Relaxed crystal structures

Li5ReN4 (Pmmn), relaxed in r2SCAN:
{"group": "Pmmn", "origin": 2, "cell": {"a": 6.61, "b": 6.692, "c": 4.878}, "sites": [["Li", "2a", 0.25, 0.25, 0.1976], ["Li", "8g", 0.0129, 0.5517, 0.2552], ["Re", "2b", 0.25, 0.75, 0.7775], ["N", "4e", 0.25, 0.522, 0.9812], ["N", "4f", 0.5205, 0.25, 0.4268]]}

Li6WN4 (P42/nmc), relaxed in r2SCAN:
{"group": "P4_2/nmc", "origin": 2, "cell": {"a": 6.657, "c": 4.897}, "sites": [["W", "2b", 0.75, 0.25, 0.25], ["Li", "4d", 0.25, 0.25, 0.1705], ["Li", "8f", 0.4629, 0.5371, 0.25], ["N", "8g", 0.25, 0.5089, 0.9498]]}
